Relaxed point defects in MoZn7 (Fm-3m)

Each is one defect in a periodic cell, named by the atoms that it adds and removes. Nearby atoms may have rearranged, and its site needn't be the most stable one. Unless it was free, the lattice is the bulk crystal's, which may come from another functional.

One Mo vacancy (Mo5Zn42), relaxed in r2SCAN:
47
Lattice="7.7032 -3.8516 3.8516 7.7032 3.8516 -3.8516 -3.8516 3.8516 7.7032" pbc="T T T"
Zn 3.852 1.926 -1.926
Zn 7.707 1.945 -1.945
Zn 5.803 3.851 -1.93
Zn 3.809 0.009 -0.009
Mo 7.703 0 0
Zn 11.597 -0.009 0.009
Zn 5.779 1.93 -0.016
Zn 9.642 1.927 -0.012
Mo 3.852 3.841 -0.01
Zn 7.716 3.844 -0.028
Zn 3.852 -1.926 1.926
Zn 7.699 -1.945 1.945
Zn 1.913 0.006 1.915
Zn 5.765 -0.012 1.927
Zn 9.627 -0.016 1.93
Zn 0 1.927 1.927
Zn 3.839 1.926 1.922
Zn 7.703 1.913 1.913
Zn 11.567 1.922 1.926
Zn 1.926 3.852 1.926
Zn 5.769 3.855 1.918
Zn 3.852 5.777 1.925
Zn 7.69 -0.028 3.844
Zn 1.918 1.934 3.848
Mo 7.703 3.828 3.828
Zn 5.765 5.789 3.846
Zn 5.79 -1.937 3.857
Zn 9.603 -1.93 3.851
Mo 3.852 0.024 3.875
Zn -1.926 1.926 3.852
Zn 5.777 1.926 3.852
Zn 9.637 1.918 3.855
Mo 0 3.862 3.862
Zn 3.865 3.88 3.859
Zn 1.952 5.782 3.852
Zn 1.926 0 5.777
Zn 5.786 -0.003 5.785
Zn -0.013 1.93 5.777
Zn 3.852 1.939 5.79
Zn 7.716 1.926 5.781
Zn 9.642 3.846 5.789
Zn 1.927 3.867 5.773
Zn 5.79 3.863 5.776
Zn 3.839 0.007 7.731
Zn 1.913 1.925 7.715
Zn 5.776 1.922 7.719
Zn 5.751 0.001 9.634

One Zn vacancy (Mo6Zn41), relaxed in r2SCAN:
47
Lattice="7.7032 -3.8516 3.8516 7.7032 3.8516 -3.8516 -3.8516 3.8516 7.7032" pbc="T T T"
Zn 5.779 3.845 -1.933
Zn 3.852 0.009 0.009
Zn 1.928 1.933 0.007
Zn 5.777 1.926 0
Zn 9.627 1.919 -0.007
Mo 3.858 3.846 0.008
Zn 7.703 3.843 -0.009
Zn 5.776 5.771 0.006
Zn 7.703 -1.925 1.927
Zn 1.926 0 1.926
Zn 5.776 0.007 1.933
Zn 9.629 0 1.926
Zn 0.004 1.928 1.929
Zn 7.699 1.929 1.928
Zn 11.555 1.925 1.925
Zn 3.852 1.978 1.978
Zn 1.974 3.852 1.974
Zn 5.737 3.852 1.973
Zn 3.855 5.728 1.975
Mo 3.845 0.008 3.846
Zn 5.777 -1.926 3.852
Zn 7.703 0.015 3.866
Zn 9.639 1.92 3.857
Zn 1.966 1.973 3.852
Zn 5.729 1.974 3.852
Mo 7.706 3.849 3.854
Zn 1.974 5.729 3.851
Zn 5.737 5.73 3.852
Mo 3.858 7.696 3.857
Zn 3.848 1.975 5.728
Zn 1.966 3.852 5.73
Zn 5.729 3.851 5.729
Zn 3.852 5.725 5.725
Zn 1.927 0.006 5.771
Zn 5.767 0.005 5.772
Zn 0 1.926 5.777
Zn 7.703 1.926 5.777
Zn -1.927 3.846 5.784
Zn 9.639 3.847 5.783
Zn 0.004 5.774 5.775
Zn 7.699 5.775 5.774
Zn 3.852 0 7.703
Mo 7.701 0.003 7.701
Zn 1.927 1.932 7.698
Zn 5.767 1.931 7.698
Zn 7.703 3.837 7.689
Mo 3.845 3.857 7.696

One interstitial H atom (HMo4Zn28), relaxed in r2SCAN with the lattice free:
33
Lattice="0.0281 0.0281 -7.7338 7.762 0 -7.762 0.0563 -7.7057 -7.7057" pbc="T T T"
Zn 4.119 -5.835 -17.478
Zn 2.032 -7.669 -17.376
Zn 5.873 -5.793 -15.472
Zn 7.762 -3.836 -15.479
Zn 1.93 -5.835 -15.289
Zn 5.844 -3.844 -13.564
Zn 7.768 -1.925 -13.568
Zn 5.84 0.004 -13.568
Zn 3.936 -5.793 -13.535
Zn 7.762 -5.792 -13.521
Zn 2.004 -5.761 -11.578
Zn 5.887 -5.792 -11.646
Mo 7.786 -3.862 -11.622
Zn 3.929 -3.836 -11.646
Zn 5.84 -1.925 -11.64
Zn 7.772 0.007 -11.636
Zn 5.845 -3.857 -9.703
Zn 1.902 -3.674 -9.745
Zn 3.908 -1.92 -9.703
Zn 7.733 -1.906 -9.702
Zn 5.859 -0.031 -9.702
Zn 0.068 -5.761 -9.642
H 2.843 -4.921 -8.803
Mo 3.869 -3.896 -7.777
Zn 5.816 -1.949 -7.753
Mo 7.758 -0.007 -7.772
Zn 1.944 -1.92 -7.738
Zn 3.901 -0.032 -7.745
Zn 1.944 -3.857 -5.801
Zn 3.893 -1.949 -5.83
Zn 1.944 -0.031 -5.787
Zn 1.944 -1.906 -3.913
Mo 3.875 -0.007 -3.888

One interstitial Be atom (BeMo8Zn56), relaxed in r2SCAN with the lattice free:
65
Lattice="-7.651 -0.0013 7.7888 -7.6482 7.7859 0.0015 -7.6482 -0.0015 -7.7859" pbc="T T T"
Zn -11.46 1.948 -5.853
Zn -13.344 3.887 -5.82
Zn -9.57 3.884 -5.836
Zn -5.81 0.004 -5.677
Zn -7.613 0.002 -3.9
Mo -3.831 0.007 -3.869
Zn -13.351 1.973 -3.909
Zn -9.562 1.962 -3.921
Mo -15.286 3.896 -3.902
Zn -11.444 3.881 -3.887
Zn -13.344 5.814 -3.893
Zn -9.57 5.83 -3.89
Zn -9.474 0 -2.172
Zn -7.611 1.969 -1.975
Zn -13.351 3.903 -1.979
Zn -9.562 3.915 -1.968
Zn -15.261 5.826 -1.972
Zn -11.46 5.847 -1.954
Zn -5.729 0.004 -1.925
Zn -11.437 1.865 -1.871
Zn -19.092 5.92 -1.88
Mo -15.193 0.001 -0.007
Zn -12.244 0.003 -0.009
Be -10.08 0.023 -0.029
Mo -7.728 0.004 -0.01
Zn -3.798 0.007 -0.013
Zn -5.729 1.919 -0.01
Zn -13.466 2.127 -0.008
Zn -9.474 2.166 -0.006
Zn -15.275 3.913 -0.006
Mo -11.48 3.933 -0.011
Zn -7.613 3.894 -0.008
Mo -3.831 3.863 -0.013
Zn -17.144 5.65 -0.005
Zn -5.81 5.671 -0.01
Zn -13.377 5.876 -0.009
Zn -9.537 5.868 -0.01
Zn -5.729 0.005 1.904
Zn -1.889 0.006 1.912
Zn -11.444 1.876 1.86
Zn -11.46 5.847 1.935
Zn -19.099 5.911 1.871
Zn -15.297 1.969 1.953
Zn -7.613 1.968 1.954
Zn -13.348 3.906 1.963
Zn -9.568 3.915 1.952
Zn -15.264 5.827 1.954
Zn -7.647 5.827 1.954
Zn -9.496 0 2.129
Mo -3.832 0.007 3.847
Zn -7.627 0.002 3.867
Zn -13.35 1.977 3.892
Zn -9.567 1.962 3.897
Mo -15.288 3.898 3.884
Zn -11.445 3.895 3.886
Zn -13.348 5.819 3.875
Zn -9.568 5.829 3.867
Zn -5.817 0.004 5.653
Zn -11.462 1.948 5.834
Zn -7.649 1.967 5.814
Zn -13.35 3.89 5.804
Zn -9.567 3.884 5.819
Zn -15.297 5.829 5.813
Zn -9.537 0.004 5.852
Zn -9.537 1.929 7.777

One interstitial S atom (Mo8SZn56), relaxed in r2SCAN with the lattice free:
65
Lattice="7.7004 0 -7.8037 -7.7005 -7.8037 0 -7.7005 0 -7.8036" pbc="T T T"
Zn -5.792 -5.842 -15.565
Mo -0.003 -0.004 -15.551
Zn -5.792 -3.95 -13.673
Zn -7.731 -5.875 -13.64
Zn -0.03 -1.936 -13.64
Zn 1.915 -0.004 -13.603
Zn -5.786 -5.912 -11.708
Zn -2.003 -5.542 -11.708
Mo -7.703 -3.964 -11.708
Zn -3.908 -3.912 -11.708
Mo -0.003 -3.846 -11.708
Zn -5.738 -2.176 -11.708
Zn -1.992 -1.935 -11.708
Zn 1.915 -1.899 -11.708
Zn -0.058 -0.004 -11.708
Zn -7.731 -5.875 -9.776
Zn -0.03 -1.936 -9.776
Zn -1.992 -0.004 -9.777
Zn 1.915 -0.004 -9.813
Zn -3.851 -5.834 -9.735
Zn 0.016 -5.834 -9.735
Zn -9.629 -3.934 -9.723
Zn -5.792 -3.95 -9.743
Zn -1.929 -3.876 -9.723
Zn 1.908 -3.861 -9.743
Zn -7.684 -1.976 -9.735
Zn -3.879 -1.972 -9.74
Zn -5.738 -0.004 -9.536
Zn 5.697 -0.004 -9.443
Zn -5.792 -5.842 -7.851
Zn 1.908 -1.968 -7.851
Mo -0.003 -0.004 -7.865
Zn -9.629 -5.822 -7.835
Zn -1.929 -5.822 -7.777
Zn -7.678 -3.905 -7.806
Mo -3.891 -3.905 -7.806
Zn 0.022 -3.905 -7.806
Mo 3.809 -3.905 -7.806
Zn -9.629 -1.989 -7.777
Zn -5.792 -1.968 -7.762
Zn -1.929 -1.989 -7.835
Zn -3.908 -0.004 -7.8
Zn 3.793 -0.004 -7.812
Zn -2.003 -0.004 -6.17
Zn 1.962 -0.004 -6.077
Zn -11.551 -5.834 -5.877
Zn -7.684 -5.834 -5.877
Zn -3.879 -5.839 -5.873
Zn -9.629 -3.876 -5.889
Zn -5.792 -3.861 -5.869
Zn -1.929 -3.934 -5.889
Zn -3.851 -1.976 -5.877
Zn 0.016 -1.976 -5.877
Zn 3.821 -1.972 -5.873
Zn 5.708 -0.004 -5.835
Zn -1.992 -5.876 -3.904
Zn -5.738 -5.635 -3.904
Zn -3.908 -3.899 -3.904
Zn -2.003 -2.269 -3.904
Mo -3.77 -0.004 -3.904
S -1.353 -0.004 -3.904
Zn 0.918 -0.004 -3.904
Mo 3.699 -0.004 -3.904
Zn -3.879 -5.839 -1.936
Zn -3.851 -1.976 -1.931

One interstitial F atom (FMo8Zn56), relaxed in r2SCAN with the lattice free:
65
Lattice="7.6905 0.0606 -7.8642 -7.7512 -7.7511 0 -7.6298 7.6299 0" pbc="T T T"
Zn -1.904 -7.656 -5.974
Zn -3.841 -5.719 -5.973
Zn 0.04 -5.706 -5.979
Zn -1.892 -3.775 -5.979
Zn 1.98 -3.766 -5.979
Zn 0.049 -1.834 -5.979
Zn 3.93 -1.822 -5.974
Zn 1.993 0.115 -5.973
Zn -5.699 -3.814 -5.774
Zn -7.629 -1.884 -5.774
Zn -3.76 -1.883 -5.799
Zn -1.843 0.035 -5.799
Zn -5.698 0.055 -5.799
Zn -3.78 1.972 -5.799
Zn 0.088 1.973 -5.774
Zn -1.842 3.903 -5.774
Mo -3.831 -7.646 -4.013
Zn -1.901 -5.716 -4.048
Mo 0.044 -3.77 -4.031
Zn 1.99 -1.825 -4.048
Zn -5.739 -5.738 -3.945
Mo -7.646 -3.831 -3.857
Zn -3.801 -3.801 -3.944
Zn -9.553 -1.924 -3.945
Zn -1.862 -1.864 -3.944
Zn -7.616 0.014 -3.944
Mo -3.77 0.045 -3.875
Zn 0.075 0.075 -3.944
Zn -5.679 1.953 -3.943
Zn -3.74 3.89 -3.944
Zn -5.7 -1.885 -3.84
Zn -1.841 1.974 -3.84
Zn -5.759 -7.636 -2.089
Zn -3.841 -5.718 -2.089
Zn -1.903 -3.787 -2.114
Zn -11.451 -1.944 -2.089
Zn 0.061 -1.823 -2.114
Zn -9.533 -0.026 -2.089
Zn -7.602 1.912 -2.114
Zn -5.638 3.876 -2.114
Zn -7.651 -5.767 -1.909
Zn -9.582 -3.836 -1.909
Zn -5.71 -3.826 -1.909
Zn -7.641 -1.895 -1.909
Zn -3.76 -1.883 -1.915
Zn -1.843 0.035 -1.915
Zn -5.698 0.055 -1.915
Zn -3.781 1.972 -1.915
Zn -9.594 -5.778 -0.012
Mo -11.559 -3.808 -0.012
Zn -7.646 -3.831 -0.012
Zn -5.699 -1.883 -0.012
Zn -9.652 -1.825 -0.012
Zn -12.855 -1.41 -0.012
Mo -15.253 -0.114 -0.012
F -11.461 -0.016 -0.012
Zn -3.77 0.045 -0.012
Mo -7.669 0.082 -0.012
Zn -10.067 1.378 -0.012
Zn -13.27 1.793 -0.012
Zn -5.818 2.092 -0.012
Zn -8.437 3.008 -0.012
Mo -11.363 3.776 -0.012
Zn -6.734 4.711 -0.012
Zn -9.353 5.627 -0.012

One interstitial C atom (CMo8Zn56), relaxed in r2SCAN with the lattice free:
65
Lattice="-7.7341 0 7.7246 0 7.7341 7.7246 0 7.7341 -7.7246" pbc="T T T"
Zn -1.9 7.74 -5.785
Zn -1.923 5.808 -3.86
Zn -1.923 9.672 -3.86
Zn -1.939 3.879 -1.927
Zn -3.852 5.792 -1.927
Zn -5.594 7.74 -1.919
Zn -1.939 7.74 -1.933
Mo -3.858 3.873 0.009
Zn -1.927 5.804 0
Zn -1.927 9.676 0
Mo -3.858 11.607 0.009
Zn -1.946 1.961 0.055
Zn -5.77 5.785 0.055
Zn -3.83 7.74 0.058
Zn -5.77 9.695 0.055
Zn -1.946 13.519 0.055
Zn -3.853 1.949 1.931
Zn -5.782 3.878 1.931
Zn -1.934 3.868 1.931
Zn -7.725 5.831 1.94
Zn -3.864 5.797 1.931
Zn -5.816 7.74 1.94
Zn -1.938 7.74 1.928
Zn -7.725 9.649 1.94
Zn -3.864 9.683 1.931
Zn -5.782 11.602 1.931
Zn -1.934 11.612 1.931
Zn -3.853 13.531 1.931
Zn -5.766 1.965 3.839
Zn -3.858 3.873 3.849
Zn -1.95 5.781 3.839
Mo -3.865 7.74 3.838
Zn -1.95 9.699 3.839
Zn -3.858 11.607 3.849
Zn -5.766 13.515 3.839
Zn -5.793 5.808 3.864
Zn -7.725 7.74 3.887
Zn -5.793 9.672 3.864
Zn -3.852 1.954 5.798
Zn -7.725 2.137 5.806
Zn -5.777 3.879 5.798
Zn -1.939 3.866 5.798
Zn -7.725 5.792 5.792
Zn -3.865 5.792 5.798
Zn -5.778 7.74 5.792
Zn -2.122 7.74 5.806
Zn -7.725 9.688 5.792
Zn -3.865 9.688 5.798
Zn -5.777 11.601 5.798
Zn -7.725 13.343 5.806
Zn -5.789 5.804 7.724
Mo -7.725 7.74 7.709
Zn -5.789 9.676 7.724
Zn -7.725 3.901 7.783
Zn -3.886 7.74 7.783
Zn -7.725 11.579 7.783
Zn -7.725 5.793 9.653
Zn -5.778 7.74 9.653
Zn -7.725 9.687 9.653
Zn -7.725 7.74 11.396
Mo -7.725 3.866 11.562
Mo -3.852 7.74 11.562
Mo -7.725 11.614 11.562
C -7.725 7.74 13.405
Mo -7.725 7.74 15.327

One interstitial He atom (HeMo8Zn56), relaxed in r2SCAN with the lattice free:
65
Lattice="-7.7489 -0.0344 7.7489 0.0261 7.6915 7.7408 -7.7408 7.6915 -0.0261" pbc="T T T"
Zn -1.921 0.044 1.897
Zn -3.858 1.984 1.869
Zn -5.823 3.874 1.937
Zn -7.764 5.799 1.941
Zn -3.719 5.438 2.436
Zn -1.855 1.944 3.822
Zn -9.675 5.82 3.841
Zn -7.719 7.733 3.832
Mo -3.859 0.092 3.858
Mo -7.756 3.866 3.87
Zn -5.828 5.799 3.877
Zn -3.868 3.591 4.042
Zn -11.596 5.829 5.734
Zn -3.83 5.802 5.728
Zn -9.629 7.736 5.743
Zn -7.683 9.636 5.709
Zn -5.784 0.009 5.82
Zn -7.749 1.947 5.81
Zn -9.681 3.88 5.794
Zn -5.825 3.885 5.814
Zn -1.87 3.884 5.75
Zn -7.727 5.82 5.788
Zn -5.757 7.735 5.775
Zn -11.597 9.588 5.828
He -11.44 8.03 7.554
Zn -6.296 13.129 7.574
Mo -7.693 0.032 7.739
Zn -9.695 1.928 7.72
Zn -5.777 1.964 7.725
Mo -11.605 3.945 7.718
Zn -7.739 3.874 7.706
Mo -3.808 3.887 7.689
Zn -9.62 5.829 7.71
Zn -5.787 5.807 7.71
Zn -1.848 5.802 7.711
Zn -3.835 7.663 7.716
Mo -7.718 7.783 7.714
Zn -9.714 9.588 7.71
Zn -5.729 9.676 7.712
Zn -7.903 11.283 7.723
Zn -12.17 6.487 8.283
Zn -7.722 1.972 9.638
Zn -9.598 3.822 9.643
Zn -5.756 3.889 9.636
Zn -7.701 5.81 9.634
Zn -9.68 7.701 9.638
Zn -5.763 7.739 9.643
Zn -11.585 9.656 9.631
Zn -3.829 5.807 9.667
Zn -13.619 7.814 9.733
Zn -7.721 9.628 9.702
Zn -9.674 11.577 9.68
Mo -11.599 7.724 11.547
Mo -7.689 3.858 11.569
Zn -9.546 5.831 11.635
Zn -5.754 5.81 11.581
Zn -7.698 7.761 11.578
Zn -9.67 9.638 11.604
Zn -5.821 9.628 11.602
Zn -13.499 9.664 11.576
Zn -11.567 11.566 11.593
Zn -7.755 5.831 13.427
Zn -9.657 7.718 13.538
Zn -11.58 9.62 13.549
Zn -13.503 11.514 13.453

One interstitial P atom (Mo8PZn56), relaxed in r2SCAN with the lattice free:
65
Lattice="0.1053 -7.8516 -7.7355 -0.0799 -7.826 7.7101 -7.6302 0 -7.6302" pbc="T T T"
Mo -7.495 -7.795 -15.26
Zn -6.776 -7.837 -12.302
Mo -3.818 -7.795 -11.583
Zn -5.855 -7.826 -9.743
Zn -7.549 -9.986 -9.607
Zn -3.798 -9.724 -9.619
Zn -1.847 -7.818 -9.601
Zn -3.793 -5.899 -9.587
Zn -7.575 -5.691 -9.603
Zn -5.692 -3.901 -9.588
Zn -5.629 -13.652 -7.682
Zn -7.457 -11.862 -7.676
Zn -5.75 -9.655 -7.681
Zn -3.75 -7.857 -7.698
Zn -5.693 -5.964 -7.697
Zn -1.861 -5.899 -7.655
Mo -3.784 -3.91 -7.664
Mo -3.809 -11.617 -7.639
Zn -1.829 -9.724 -7.649
Zn -5.942 -2.145 -7.639
Zn -3.765 -13.652 -5.819
Zn -3.751 -5.964 -5.755
Zn -1.859 -3.901 -5.756
Zn -7.63 -13.539 -5.717
Zn -5.735 -11.58 -5.713
Zn -3.767 -9.655 -5.697
Zn -5.706 -7.795 -5.742
Zn -5.72 -4.064 -5.728
Zn -1.705 -7.826 -5.593
Zn -3.809 -2.145 -5.506
Zn -3.772 -11.862 -3.991
Zn -1.841 -9.986 -3.899
Zn -1.845 -5.691 -3.873
Zn -5.731 -13.539 -3.818
Zn -5.754 -9.638 -3.795
Zn -5.7 -5.967 -3.763
Mo -7.654 -4.049 -3.793
Zn -3.838 -4.017 -3.767
Zn -5.745 -2.105 -3.786
Mo -3.622 -7.781 -3.611
Zn -0.88 -7.86 -2.938
Zn -3.811 -10.102 -2.19
Zn -1.884 -11.886 -1.934
Zn -5.751 -3.921 -1.874
Zn -1.928 -3.772 -1.89
Zn -5.747 -7.836 -1.772
Zn -3.868 -5.706 -1.804
P -2.525 -7.655 -1.293
Mo -0.206 -7.781 -0.196
Zn -1.628 -10.102 -0.007
Zn -3.793 -9.026 -0.025
Zn -0.051 -4.017 0.02
Zn -2.014 -5.706 0.05
Zn -5.298 -7.837 1.48
Zn -0.023 -9.638 1.936
Zn -2.046 -7.836 1.93
Zn -0.055 -5.967 1.882
Zn -1.943 -3.921 1.933
Zn -0.032 -2.105 1.928
Mo -0.033 -11.613 3.845
Zn -1.982 -9.696 3.909
Zn -0.071 -7.759 3.883
Zn -1.993 -5.921 3.875
Zn -0.097 -9.696 5.794
Zn -0.062 -5.921 5.806

One interstitial B atom (BMo8Zn56, net moment 1.1 μB), relaxed in r2SCAN with the lattice free:
65
Lattice="7.6686 0 -7.7689 -7.6686 -7.7689 0 -7.6686 0 -7.7689" pbc="T T T"
Zn -3.845 -5.802 -13.601
Zn -1.919 -3.858 -13.605
Zn -5.771 -7.757 -13.536
Zn -7.622 -7.757 -11.685
Zn -5.743 -5.796 -11.66
Zn -1.919 -5.805 -11.657
Zn -3.826 -3.872 -11.672
Zn -1.919 -1.939 -11.686
Mo -3.862 -7.757 -11.646
Zn -9.576 -7.757 -9.927
Zn -5.756 -7.757 -9.704
Zn -7.633 -5.795 -9.749
Zn -3.832 -5.821 -9.723
Zn -5.743 -3.884 -9.748
Zn -1.919 -3.887 -9.739
Zn -3.845 -1.943 -9.742
Zn 0.036 -1.949 -9.749
Zn 3.837 -1.924 -9.723
Mo -15.266 -7.757 -7.787
Zn -11.876 -7.757 -7.787
B -9.813 -7.757 -7.787
Mo -7.779 -7.757 -7.787
Zn -3.823 -7.757 -7.787
Zn -5.756 -5.84 -7.787
Zn -1.903 -5.822 -7.787
Zn 1.898 -5.737 -7.787
Zn -9.576 -5.617 -7.787
Zn -7.622 -3.859 -7.787
Mo -3.862 -3.898 -7.787
Zn 0.047 -3.886 -7.787
Mo 3.807 -3.847 -7.787
Zn -1.907 -2.127 -7.787
Zn -5.771 -2.007 -7.787
Zn 1.913 -1.905 -7.787
Zn -5.756 -7.757 -5.87
Zn -1.903 -7.757 -5.852
Zn -3.832 -5.821 -5.851
Zn 3.837 -1.924 -5.851
Zn -7.633 -5.795 -5.826
Zn 0.005 -5.805 -5.835
Zn -5.743 -3.884 -5.827
Zn -1.919 -3.887 -5.836
Zn 1.926 -3.861 -5.827
Zn -7.664 -1.94 -5.835
Zn -3.845 -1.943 -5.832
Zn 0.036 -1.949 -5.826
Zn -9.576 -7.757 -5.648
Zn -7.622 -7.757 -3.889
Mo -3.862 -7.757 -3.928
Zn -5.743 -5.796 -3.914
Zn -1.919 -5.805 -3.917
Mo -7.666 -3.872 -3.903
Zn -3.826 -3.872 -3.903
Mo 0.003 -3.872 -3.903
Zn -5.743 -1.948 -3.891
Zn -1.919 -1.939 -3.888
Zn 1.926 -1.948 -3.914
Zn -9.572 -7.757 -1.953
Zn -5.771 -7.757 -2.038
Zn -7.664 -5.805 -1.97
Zn -3.845 -5.802 -1.973
Zn -5.743 -3.861 -1.979
Zn -1.919 -3.858 -1.97
Zn 0.005 -1.94 -1.97
Zn -1.903 -1.923 -0.018

One interstitial N atom (Mo8NZn56, net moment 0.9 μB), relaxed in r2SCAN with the lattice free:
65
Lattice="7.7085 0 -7.7622 -7.7084 -7.7089 0.0001 -7.7084 7.7089 0.0001" pbc="T T T"
Zn -5.78 1.925 -7.751
Zn 5.752 1.929 -7.75
Mo -3.869 3.838 -7.758
Mo 3.839 3.839 -7.758
Zn 1.929 5.752 -7.751
Zn -0.013 -3.855 -7.738
Zn -3.843 -0.016 -7.732
Zn 3.834 -0.016 -7.743
Zn -0.013 3.823 -7.738
Zn -1.956 5.748 -7.75
Zn 1.937 -0.016 -5.857
Zn -1.939 -3.88 -5.844
Zn 1.91 -3.882 -5.843
Zn -0.014 -1.959 -5.844
Zn -3.878 -1.94 -5.843
Zn 3.851 -1.941 -5.844
Zn -9.612 -0.016 -5.825
Zn -5.832 -0.016 -5.831
Zn -1.949 -0.016 -5.833
Zn -7.723 1.874 -5.828
Zn -3.878 1.908 -5.843
Zn -0.014 1.927 -5.844
Zn 3.851 1.909 -5.844
Zn -1.939 3.848 -5.844
Zn 1.91 3.85 -5.843
Zn -0.014 5.802 -5.828
Zn 0.028 -0.016 -4.103
Zn -3.863 -3.869 -3.936
Mo -0.016 -3.877 -3.911
Zn -1.962 -1.962 -3.921
Zn -5.801 -1.941 -3.89
Zn -7.716 -0.016 -3.852
Mo -3.879 -0.016 -3.912
Mo 3.841 -0.016 -3.911
Zn -9.644 1.903 -3.89
Zn -5.801 1.909 -3.89
Zn -1.962 1.93 -3.921
Zn 1.941 1.942 -3.921
Zn -3.863 3.837 -3.936
Mo -0.016 3.845 -3.911
Zn -5.767 5.735 -3.921
Zn -1.936 5.774 -3.89
N -0.024 -0.016 -2.124
Zn -3.864 -5.78 -1.953
Zn -5.777 -3.865 -1.955
Zn -1.96 -3.875 -1.954
Zn -3.874 -1.962 -1.955
Zn -3.874 1.93 -1.955
Zn -5.777 3.833 -1.955
Zn -1.96 3.843 -1.954
Zn -3.864 5.748 -1.953
Zn -7.722 -5.622 -1.94
Zn -7.724 -1.962 -1.945
Zn -13.328 -0.016 -1.933
Zn -9.669 -0.016 -1.947
Zn -5.778 -0.016 -1.944
Zn -2.118 -0.016 -1.946
Zn -7.724 1.93 -1.945
Zn -7.722 5.59 -1.94
Mo -0.016 -0.016 -0.121
Zn -9.653 -1.948 -0.013
Zn -5.791 -1.946 -0.015
Mo -7.725 -0.016 -0.031
Zn -9.653 1.916 -0.013
Zn -5.791 1.915 -0.015

One interstitial O atom (Mo8OZn56, net moment 0.4 μB), relaxed in r2SCAN with the lattice free:
65
Lattice="-7.79 -7.532 0.0001 -7.8106 7.5524 0.0001 -0.0102 7.5421 -7.8657" pbc="T T T"
Mo -7.794 0.149 -7.856
Zn -7.842 3.577 -7.859
Mo -11.685 3.902 -7.85
Zn -5.785 9.47 -7.862
Zn -9.709 13.246 -7.851
Zn -13.701 5.687 -7.809
Zn -11.657 7.427 -7.826
Zn -2.047 9.428 -7.837
Zn -7.793 5.587 -6.138
Zn -5.831 7.545 -6.053
Zn -5.83 3.779 -5.95
Zn -11.687 9.444 -6.014
Zn -3.931 9.455 -5.966
Zn -7.826 13.239 -5.976
Zn -9.76 0.044 -5.871
Zn -5.836 0.065 -5.891
Zn -13.658 3.849 -5.921
Zn -9.759 3.796 -5.895
Zn -1.958 3.818 -5.928
Zn -3.917 5.679 -5.888
Zn -9.688 7.568 -5.881
Zn -7.807 9.475 -5.859
Zn -7.792 1.9 -5.785
Zn -11.713 5.703 -5.837
Mo -7.838 -3.61 -3.935
Zn -7.825 -0.191 -3.935
Mo -11.796 0.117 -3.935
Mo -3.872 0.167 -3.935
Zn -9.667 1.867 -3.935
Zn -5.895 1.962 -3.935
Zn -13.709 2.209 -3.935
Zn -3.681 3.409 -3.936
Zn -11.64 3.621 -3.935
Mo -7.797 3.953 -3.935
Zn -5.525 5.346 -3.936
Zn -9.971 5.616 -3.935
Zn -13.582 5.715 -3.935
Zn -2.102 5.675 -3.935
Zn -7.819 6.737 -3.936
O -6.193 7.797 -3.935
Zn -9.531 9.347 -3.935
Zn -7.792 1.9 -2.085
Zn -9.76 0.044 -2
Zn -5.836 0.065 -1.98
Zn -9.759 3.795 -1.975
Zn -11.713 5.702 -2.033
Zn -3.917 5.679 -1.983
Zn -9.688 7.568 -1.99
Zn -7.808 9.475 -2.011
Zn -9.749 -3.714 -1.943
Zn -5.848 -3.704 -1.949
Zn -7.805 -1.846 -1.894
Zn -11.721 1.923 -1.904
Zn -3.876 1.893 -1.857
Zn -5.831 3.78 -1.92
Zn -13.622 0.013 -1.818
Zn -7.793 5.588 -1.733
Zn -5.89 -1.865 -0.062
Mo -3.874 -3.651 -0.02
Zn -9.689 -1.838 -0.02
Zn -3.846 -0.125 -0.045
Mo -7.794 0.149 -0.015
Zn -13.575 1.938 -0.008
Zn -9.837 1.896 -0.034
Zn -7.843 3.577 -0.012
